Relaxed structures: Fm-3m Ag(100) on Fm-3m BaO(100)

2 cells of Ag(100) on 1 of BaO(100), with [010] along [011]; the film is strained by −4.5% and −4.5% in the plane and +5.8% along its normal. The learned potential PET-MAD placed the film on the substrate, for up to three pairs of terminations. DFT then relaxed up to 6 Å on each side of the interface, with the rest of the substrate held and the rest of the film rigid, and the same atoms of each slab alone.

The interface (Ag12Ba7O7), relaxed in r2SCAN+rVV10:
26
Lattice="3.9007 0 0 0 3.9007 0 0 0 44.8" pbc="T T F"
Ba 3.9 3.9 7.286
O 1.946 1.942 7.424
O 3.893 0.004 9.958
Ba 1.953 1.954 10.016
Ba 0 0 12.796
O 1.95 1.95 12.796
O 0 0 15.554
Ba 1.95 1.95 15.554
Ba 0 0 18.313
O 1.95 1.95 18.313
O 0.007 0.008 21.108
Ba 1.957 1.953 21.085
O 1.966 1.966 23.74
Ba 0.011 0.007 23.811
Ag 1.978 1.978 26.418
Ag 0.029 0.029 26.921
Ag 1.98 0.031 28.881
Ag 0.031 1.981 28.882
Ag 1.984 1.984 31.044
Ag 0.034 0.033 31.058
Ag 1.986 0.034 33.211
Ag 0.036 1.984 33.211
Ag 0.027 0.026 35.372
Ag 1.978 1.976 35.372
Ag 1.978 0.026 37.511
Ag 0.027 1.977 37.511

The strained slab of Fm-3m Ag(100) alone (Ag12), relaxed in r2SCAN+rVV10:
12
Lattice="3.9007 0 0 0 3.9007 0 0 0 24" pbc="T T F"
Ag 0.038 0.031 6.637
Ag 1.989 1.982 6.637
Ag 1.989 0.032 8.758
Ag 0.039 1.982 8.758
Ag 0.039 0.034 10.926
Ag 1.989 1.985 10.926
Ag 1.994 0.036 13.08
Ag 0.044 1.986 13.08
Ag 0.035 0.028 15.24
Ag 1.986 1.978 15.24
Ag 1.986 0.028 17.38
Ag 0.035 1.979 17.38
